Relaxed structures: amorphous Ge21As9Se42Te28

A learned potential made each cell by melting and quenching, and DFT then relaxed it at 0 K.

A cell of the glass, with its volume free (As8Ge21Se42Te28), relaxed in r2SCAN+rVV10:
99
Lattice="14.6424 0 0 0 14.6424 0 0 0 14.6424" pbc="T T T"
Ge 8.284 0.356 0.035
Se 13.317 1.41 0.122
Ge 9.108 5.829 0.148
Te 6.124 13.531 0.08
Se 2.253 3.629 0.33
Se 0.194 8.456 0.315
Ge 14.508 3.487 0.428
Se 10.764 7.489 0.497
Ge 4.895 6.622 0.861
Ge 2.267 8.923 1.308
Se 6.706 8.074 1.354
Se 5.936 4.604 1.567
Se 13.203 12.748 1.76
Se 10.355 10.798 1.973
Se 9.523 14.614 2.037
As 7.759 6.054 2.226
Te 11.882 6.012 2.346
Se 3.124 6.975 2.403
Se 1.434 0.37 2.612
Se 5.987 1.099 2.618
Se 14.356 4.048 2.78
Te 1.906 10.763 3.118
As 12.239 11.245 3.394
Se 5.991 11.897 3.418
Ge 14.066 14.122 3.469
Ge 8.113 0.958 3.647
Te 13.466 7.817 3.584
Te 9.577 9.051 3.638
Ge 1.192 2.429 3.748
Se 3.275 3.513 3.74
Se 12.342 1.061 3.884
Se 9.198 3.056 3.998
Ge 4.837 1.927 4.549
Te 5.679 9.632 4.75
As 10.84 12.822 4.777
As 3.017 9.372 5.047
Se 14.571 12.889 5.443
Ge 6.086 13.094 5.435
Se 5.759 3.772 5.784
Se 1.316 5.921 5.809
Te 9.377 10.865 5.78
Te 3.859 14.492 5.81
Se 7.957 14.597 5.792
Ge 13.112 1.846 5.993
Ge 8.116 3.76 5.985
Se 0.816 2.088 6.078
Se 12.166 4.05 6.146
Te 12.35 7.812 6.152
Te 9.128 6.154 6.287
Te 5.158 6.913 6.315
As 12.491 12.815 6.654
Ge 13.787 5.678 6.772
Se 2.646 10.863 6.899
Te 0.33 9.698 7.127
Te 6.025 11.456 7.455
Se 12.275 0.375 7.67
Ge 1.419 7.355 7.742
As 7.3 7.267 7.794
Se 8.806 2.441 7.864
Te 4.765 1.316 8.487
Te 3.707 7.752 8.854
Se 14.595 5.914 9.033
Te 7.269 13.452 9.044
Se 0.817 0.168 9.108
Se 6.926 5.407 9.382
As 9.062 4.225 9.457
Te 12.64 3.105 9.926
Se 8.944 11.638 9.943
Te 3.163 14.261 9.912
Se 9.591 8.321 10.173
Te 5.377 3.206 10.72
Te 11.154 6.402 10.74
Ge 0.028 1.737 10.768
Se 5.974 9.08 10.963
Te 2.17 9.225 10.986
Te 8.339 2.147 11.202
Se 1.673 3.375 11.238
Te 12.284 11.941 11.162
Te 11.061 1.173 11.386
Te 13.427 8.03 11.378
Ge 8 8.419 12.028
Ge 8.268 12.031 12.187
Se 6.232 13.287 12.157
Ge 4.157 8.675 12.518
Se 14.26 12.72 12.599
Se 7.787 6.198 12.835
Ge 14.419 0.431 12.881
Se 5 1.955 12.9
Te 11.938 9.833 12.867
Ge 2.656 2.285 13.089
Ge 0.609 6.639 13.195
Se 4.021 6.417 13.285
Te 10.06 13.599 13.336
Se 2.049 0.065 13.493
Se 13.389 5.01 13.718
Se 8.305 10.137 13.667
As 7.96 2.78 13.904
Se 10.121 3.65 14.42
Te 4.141 10.195 14.611

A cell of the glass, with its volume free (As10Ge21Se42Te28), relaxed in r2SCAN+rVV10:
101
Lattice="14.9194 0 0 0 14.9194 0 0 0 14.9194" pbc="T T T"
Se 0.997 0.103 0.13
Te 12.3 1.651 0.136
Se 6.754 2.498 0.132
As 10.566 8.069 0.444
As 9.408 12.452 0.925
Se 14.313 8.348 0.99
Se 11.367 5.922 1.245
Se 2.967 3.438 1.414
Ge 7.804 10.662 1.374
Te 5.386 6.328 1.522
As 12.316 9.612 1.472
Ge 2.519 1.118 1.655
Se 4.547 14.831 1.676
Te 4.142 8.792 2.001
Se 6.06 12.12 2.093
Ge 14.82 14.357 2.126
Se 12.543 0.165 2.236
Te 14.725 11.81 2.645
Se 8.434 8.956 2.891
Se 10.467 12.254 3.054
Te 2.474 11.456 3.34
Se 9.961 3.121 3.483
Se 1.4 0.479 3.681
Se 7.281 0.548 3.776
As 9.652 0.788 3.8
Ge 2.91 3.736 3.785
As 6.457 2.815 4.009
Te 12.165 8.918 4.005
Se 0.597 8.016 4.107
As 9.933 10.232 4.313
Se 3.85 5.831 4.417
Se 0.644 4.093 4.46
Te 4.205 1.941 5.124
Ge 1.607 6.149 5.145
Ge 1.75 9.772 5.243
Se 10.451 6.048 5.329
Te 5.275 12.841 5.411
Te 13.601 0.243 5.638
Ge 9.463 3.925 5.665
Se 3.872 9.019 6.067
Se 7.163 3.645 6.162
Ge 9.995 0.623 6.307
Te 7.487 8.734 6.66
Te 7.599 12.396 6.787
Se 11.709 13.933 6.808
Te 0.306 10.908 7.067
Ge 9.621 7.287 7.171
Se 10.646 2.687 7.31
Se 1.262 6.316 7.458
Te 3.736 13.956 7.516
Se 8.09 14.813 7.524
Te 0.457 0.802 7.732
Se 11.495 8.57 7.79
Ge 3.201 7.621 7.9
Se 4.85 5.964 8.268
As 2.582 11.177 8.391
Ge 9.998 10.444 8.476
Ge 6.766 7.303 8.733
Se 8.702 5.864 8.848
Te 13.737 3.345 9.221
As 14.456 13.699 9.241
Se 2.716 2.456 9.73
Se 2.64 8.975 9.736
Te 5.185 14.005 9.85
Se 11.824 11.272 9.992
Te 5.311 10.61 10.295
Te 1.582 12.567 10.395
Te 6.683 1.678 10.506
Te 12.324 5.371 10.529
Se 1.654 6.005 10.56
Te 7.699 12.025 10.597
Se 10.744 13.301 10.585
Ge 0.939 3.737 10.713
As 6.531 8.333 10.942
Te 8.925 9.439 10.917
Te 14.049 0.362 11.344
Ge 4.377 2.462 11.457
Se 8.038 3.806 11.502
Se 0.074 9.136 12.282
Se 4.464 4.575 12.496
Se 11.488 4.108 12.606
Ge 1.332 7.171 12.565
Ge 11.264 13.314 12.909
Se 3.521 0.881 13.039
Te 13.825 13.173 13.107
Te 0.539 3.084 13.21
Se 11.631 7.896 13.162
Ge 6.651 4.185 13.336
Se 3.487 7.76 13.294
Se 6.653 13.775 13.484
Te 10.1 0.538 13.895
Ge 12.329 5.819 14.002
Se 10.575 11.322 14.059
Se 3.34 11.738 14.054
Se 6.877 10.007 14.194
Te 0.114 5.556 14.385
Ge 5.39 0.64 14.482
As 0.34 10.035 14.482
Te 7.434 6.33 14.559
Ge 5.608 11.963 14.653
Ge 2.813 9.494 14.789

A cell of the glass, with its volume free (As8Ge21Se42Te28), relaxed in r2SCAN+rVV10:
99
Lattice="14.7793 0 0 0 14.7793 0 0 0 14.7793" pbc="T T T"
Te 0.669 6.697 0.047
Ge 1.906 0.684 0.124
Te 12.337 3.769 0.568
Se 6.471 6.638 0.838
Ge 14.128 8.808 0.807
Se 1.457 2.824 1.193
Ge 10.692 9.72 1.242
Se 11.899 11.759 1.379
Te 5.752 12.231 1.443
Te 0.518 13.729 1.518
Se 8.689 4.528 1.976
Se 7.283 0.918 2.078
Ge 4.834 0.901 2.27
As 14.143 2.347 2.257
Ge 10.747 3.54 2.665
Se 10.686 1.134 2.829
Se 14.339 9.213 3.099
Ge 7.283 2.98 3.204
Te 7.351 10.973 3.239
Se 4.556 13.471 3.344
Te 4.743 3.552 3.418
Te 14.188 4.737 3.404
Se 10.391 8.745 3.371
As 13.244 11.362 3.358
As 5.558 9.131 3.559
Te 1.694 14.372 3.933
Te 3.323 10.442 4.117
Se 11.912 4.471 4.533
Se 3.218 6.595 4.592
Ge 9.622 1.065 4.981
Te 11.349 10.592 5.017
Se 14.608 1.064 5.115
Se 7.276 6.456 5.119
As 12.693 14.365 5.116
Se 8.152 13.985 5.182
Se 8.498 3.114 5.308
Ge 5.162 5.366 5.272
Ge 6.402 8.565 5.796
Ge 2.988 8.582 5.888
Te 0.906 11.676 5.964
Se 4.067 0.808 6.084
Se 11.359 0.98 6.589
As 3.038 2.982 6.575
Te 8.325 9.899 6.943
Te 13.171 12.54 6.992
Te 14.542 6.107 7.288
Se 10.843 6.76 7.32
Te 0.868 9.146 7.298
Se 4.882 4.291 7.4
Se 4.747 8.588 7.489
Ge 7.916 13.844 7.565
Te 14.21 3.382 7.848
Se 5.881 12.588 7.772
Ge 4.371 14.406 8.123
Ge 9.023 7.851 8.391
Se 9.755 12.63 8.54
Te 7.63 1.468 8.572
Se 7.251 6.315 8.762
Ge 12.65 7.103 8.809
Te 1.852 2.77 8.939
Se 12.935 9.459 9.033
Se 2.237 13.893 9.054
Se 5.343 1.19 9.666
Se 12.416 0.078 9.947
Te 8.715 4.63 9.986
As 2.286 11.675 10.121
Se 14.703 11.971 10.53
Se 9.603 8.6 10.59
Ge 10.421 13.658 10.617
Se 12.489 6.038 10.944
Se 1.352 8.514 11.029
As 14.013 9.728 11.208
Ge 10.139 6.397 11.309
Te 6.974 10.835 11.404
Te 8.407 0.184 11.685
Ge 12.635 1.505 11.821
Te 5.464 13.094 11.763
Se 11.035 11.771 11.941
Se 10.858 3.087 11.998
Te 14.754 2.932 12.106
Te 4.959 3.572 12.061
Se 6.329 6.982 12.064
Te 1.419 0.553 12.331
Te 2.955 12.32 12.609
Ge 8.895 11.52 13.059
Ge 1.66 8.647 13.408
Se 6.909 3.337 13.654
Te 3.246 4.914 13.731
Ge 7.497 5.685 13.664
Se 9.841 6.1 13.662
Se 12.098 0.274 13.779
Ge 4.832 7.014 13.902
Se 3.878 9.156 14.076
As 10.553 2.087 14.169
Se 0.393 10.493 14.219
Te 8.535 13.8 14.201
Se 8.737 9.754 14.615
Se 4.241 0.381 14.734
Se 12.021 8.22 14.746

A cell of the glass, with its volume free (As10Ge21Se42Te28), relaxed in r2SCAN+rVV10:
101
Lattice="14.7952 0 0 0 14.7952 0 0 0 14.7952" pbc="T T T"
Te 1.986 3.493 0.085
Se 6.715 7.279 0.304
Ge 4.8 8.687 0.345
Se 0.942 10.096 0.44
Te 8.756 12.829 0.38
Te 2.836 13.375 0.558
Se 9.985 8.411 0.76
As 14.703 2.056 0.92
Te 5.938 3.669 0.861
Se 10.223 4.53 1.02
Ge 11.413 6.605 1.341
Te 11.643 10.248 1.443
Se 11.263 0.816 1.521
As 3.789 2.306 1.673
Se 13.895 12.965 1.895
Te 7.468 1.783 2.094
Se 13.782 3.876 2.221
Ge 11.533 3.06 2.373
Te 4.051 9.344 2.675
As 1.38 12.685 2.674
Se 0.32 7.658 2.992
Se 4.469 14.005 3.22
As 1.833 5.491 3.272
Te 4.267 6.536 3.305
Se 7.887 6.16 3.596
Se 11.92 6.853 3.658
Te 1.843 0.161 4.043
Te 3.752 3.455 4.038
Ge 13.089 13.305 4.125
Se 10.777 12.781 4.295
Ge 9.733 7.379 4.423
Se 9.046 9.647 4.47
As 5.632 12.499 4.627
Te 13.86 0.913 4.692
Te 11.022 2.477 4.927
As 11.28 10.461 4.897
Ge 0.679 7.707 5.289
Se 14.286 11.705 5.445
Se 8.524 2.773 5.455
Ge 8.114 5.092 5.721
Se 1.458 5.494 5.657
Te 7.249 14.19 5.836
Te 2.297 9.692 5.895
Te 4.585 8.211 6.333
Se 13.419 8.015 6.507
Se 4.029 12.472 6.48
Se 9.95 6.322 6.587
Se 6.136 5.272 6.982
Te 3.314 0.674 7.329
Se 11 10.526 7.328
Se 7.779 12.29 7.432
Ge 13.021 11.738 7.479
Te 13.063 4.461 7.774
As 14.192 0.414 7.977
Se 12.166 13.839 8.016
Te 1.812 2.787 8.245
Ge 5.545 11.85 8.21
Ge 14.367 8.602 8.596
Se 1.646 7.462 8.657
Te 5.193 9.324 8.833
Te 12.446 2.117 9.046
Se 14.59 10.933 9.055
Se 8.883 4.081 9.301
Ge 6.969 5.674 9.254
Te 8.968 7.814 9.336
Se 6.782 1.407 9.521
Ge 4.589 0.372 9.597
Se 0.505 14.238 9.965
Ge 13.375 5.475 10.117
Te 3.953 5.614 10.067
Se 4.751 12.874 10.218
Se 13.024 7.796 10.346
As 1.173 1.653 10.582
Ge 9.766 5.641 10.792
Se 8.722 13.259 10.898
As 1.755 6.804 10.982
Se 0.514 4.761 11.309
Se 2.172 10.373 11.329
Se 3.424 1.374 11.437
Te 7.721 9.334 11.358
Ge 7.646 0.468 11.5
Se 11.761 4.763 11.694
As 3.94 8.973 12.14
Te 10.357 10.137 12.103
Te 5.041 4.663 12.324
Se 13.397 10.39 12.512
Ge 6.74 6.839 12.734
Ge 9.901 12.605 12.857
Se 8.902 5.853 12.963
Se 12.1 13.581 13.004
Te 9.318 1.976 13.084
Ge 0.796 11.193 13.121
Se 5.991 0.307 13.21
Te 0.95 13.763 13.41
Se 13.53 2.328 13.547
Se 5.175 10.484 13.584
Se 3.06 7.579 13.891
Ge 11.67 0.907 13.972
Te 13.521 6.764 14.628
Ge 7.836 0.422 14.726
Ge 13.534 9.354 14.67

A cell of the glass, with its volume free (As8Ge21Se42Te28), relaxed in r2SCAN+rVV10:
99
Lattice="14.5748 0 0 0 14.5748 0 0 0 14.5748" pbc="T T T"
Se 6.321 5.851 0.083
Te 3.872 5.135 0.35
Te 6.026 9.904 0.66
Te 5.233 12.479 0.94
Ge 8.741 14.41 0.929
Se 6.732 1.168 1.037
Se 10.393 1.547 1.11
Te 2.778 1.179 1.239
Te 0.353 5.155 1.248
Te 13.159 3.045 1.34
Te 2.863 7.479 1.439
Te 0.919 13.728 1.626
Se 12.025 12.424 1.732
Se 9.3 9.659 1.903
Te 9.651 6.051 1.952
Ge 7.093 5.682 2.333
Te 12.459 8.787 2.61
Ge 10.069 11.699 2.891
Se 8.505 13.448 3.097
Se 6.1 3.746 3.408
Se 2.876 10.423 3.468
As 10.086 8.068 3.598
Se 6.103 7.323 3.769
Se 14.434 7.783 3.835
As 1.577 3.572 4.01
Te 6.284 11.158 4.533
Ge 4.935 5.418 4.634
Se 14.147 11.705 4.581
Se 12.261 4.797 4.728
Se 2.522 5.701 4.675
Te 5.119 13.562 4.877
Te 11.252 0.846 5.025
Se 13.764 1.069 5.09
As 3.338 8.754 5.116
Se 10.612 11.18 5.12
Te 2.095 12.336 5.073
Se 2.795 2.015 5.364
Ge 14.059 3.477 5.432
Ge 14.121 9.519 5.449
Se 9.071 5.942 5.949
Ge 8.487 11.161 6.243
Se 7.678 2.288 6.386
Se 5.094 9.775 6.419
Se 12.12 8.9 6.575
Ge 10.835 4.317 6.714
Se 5.209 5.173 6.945
Ge 7.508 4.603 7.031
Te 1.591 9.488 7.142
Ge 10.81 14.406 7.405
Te 8.394 13.385 7.495
Ge 1.831 2.125 7.608
Se 8.574 9.252 7.677
As 1.42 14.236 7.743
Se 0.812 7.077 7.805
Te 14.438 3.738 8.003
As 4.779 1.003 8.131
Se 12.517 12.859 8.061
Ge 13.113 7.66 8.319
Ge 8.15 2.08 8.702
Se 11.876 5.711 8.718
Te 4.691 7.882 8.875
Se 3.432 13.699 8.938
Se 10.377 1.374 9.202
Se 3.472 2.746 9.175
Se 7.9 4.346 9.382
Se 5.958 11.599 9.457
Te 14.166 13.993 9.635
Se 6.491 0.706 9.794
Ge 7.965 10.347 9.777
Se 13.279 9.212 10.173
Se 9.968 11.533 10.343
Te 9.683 7.401 10.4
Se 2.469 10.802 10.362
As 4.697 9.864 10.644
Te 4.007 6.359 11.103
Ge 11.082 9.531 11.052
Te 7.532 8.624 11.676
Te 1.509 7.118 11.97
Se 11.963 1.484 12.127
Se 8.238 1.791 12.141
Te 12.731 5.438 12.133
As 1.14 9.785 12.095
Se 1.846 14.056 12.229
Se 0.959 3.141 12.523
Se 4.645 2.579 12.647
Te 10.114 4.915 12.773
Se 13.266 12.448 12.811
Te 5.557 13.131 12.814
Ge 2.587 1.523 13.222
Ge 6.309 0.987 13.31
Ge 10.192 2.397 13.436
Se 11.157 9.59 13.475
Ge 13.761 1.947 13.617
Se 9.065 12.794 13.739
Ge 0.016 14.192 13.797
As 3.943 8.789 14.026
Ge 11.307 11.943 14.096
Te 2.307 10.765 14.229
Te 13.343 6.938 14.346

A cell of the glass, with its volume free (As10Ge21Se42Te28), relaxed in r2SCAN+rVV10:
101
Lattice="14.7135 0 0 0 14.7135 0 0 0 14.7135" pbc="T T T"
Se 0.582 10.859 0.145
As 4.308 9.579 0.204
Se 3.73 13.325 0.187
Ge 10.425 8.304 0.284
Se 13.106 4.482 0.492
Se 8.099 8.824 0.521
Ge 6.617 3.223 0.766
Se 11.456 10.39 0.798
Se 7.814 1.221 1.256
Ge 11.988 2.571 1.335
Se 14.305 7.531 1.42
Se 0.399 14.515 1.508
Ge 13.678 9.85 1.585
Se 2.627 4.969 2.039
Te 5.614 12.696 2.131
Se 11.274 13.809 2.111
Ge 12.632 6.05 2.211
Se 10.452 6.926 2.227
Ge 13.086 0.611 2.424
Se 10.113 3.136 2.709
Te 4.333 10.249 2.724
Ge 4.704 6.093 2.841
Se 6.421 4.187 2.909
Te 1.115 12.858 3.317
Te 13.732 11.227 3.837
Te 2.082 8.208 3.927
Te 5.519 1.546 4.134
As 1.783 5.546 4.201
Te 8.686 9.826 4.208
Se 1.591 2.138 4.253
Se 13.23 5.015 4.3
Ge 11.045 4.144 4.631
Se 12.834 0.757 4.762
Te 7.287 12.154 4.812
Te 9.003 14.382 5.261
Ge 3.615 2.789 5.359
Se 3.895 5.209 5.394
Se 9.646 5.951 5.366
Te 4.494 13.983 5.51
Ge 0.182 1.197 5.924
Te 7.348 8.501 6.285
Se 5.219 10 6.323
Se 10.828 12.915 6.283
Se 10.648 2.677 6.469
Te 2.869 8.924 6.482
Se 6.745 3.733 6.84
Se 14.274 8.344 6.774
Te 0.884 13.526 6.864
Ge 9.036 4.337 6.984
Se 3.528 2.368 7.678
Se 14.175 2.567 7.693
Te 0.999 4.662 7.682
As 13.612 6.268 7.811
As 12.61 9.974 7.825
As 4.27 0.079 8.008
Te 9.652 11.504 8.075
Se 6.632 0.343 8.547
Se 5.545 6.837 8.502
Se 12.045 0.05 8.656
Ge 14.052 13.452 8.928
Ge 6.71 4.802 8.953
Se 9.077 4.981 9.264
Te 11.337 8.22 9.346
Te 3.374 11.19 9.282
Te 2.249 6.848 9.647
Se 13.842 11.157 9.575
As 5.94 10.492 9.657
Te 14.187 7.026 10.295
Te 9.69 12.874 10.525
Ge 6.179 1.343 10.644
As 5.387 8.205 10.587
Se 5.568 3.699 10.693
Te 12.859 4.2 10.719
Se 0.677 14.314 10.701
Te 11.763 1.397 10.883
Se 2.208 3.094 10.868
Te 8.802 10.302 11.186
Te 7.74 7.386 11.413
Se 4.298 0.18 11.531
As 2.995 5.238 11.637
Ge 11.408 9.572 11.757
As 3.135 11.67 11.867
Se 8.11 1.429 12.024
Ge 0.278 3.599 12.101
Se 2.253 9.41 12.069
Ge 13.723 0.241 12.226
Te 5.76 11.199 12.176
Se 11.032 7.339 12.948
Se 1.13 5.502 13.215
Se 12.829 13.087 13.337
Se 0.019 1.807 13.677
Ge 4.929 0.305 13.81
Ge 7.373 0.158 13.898
Ge 7.24 7.014 13.944
Se 10.904 1.771 14.027
Te 8.872 12.772 13.999
Te 8.311 4.652 14.085
As 1.928 8.93 14.395
Se 4.529 2.602 14.48
Ge 11.022 14.145 14.519
Te 4.725 6.937 14.609
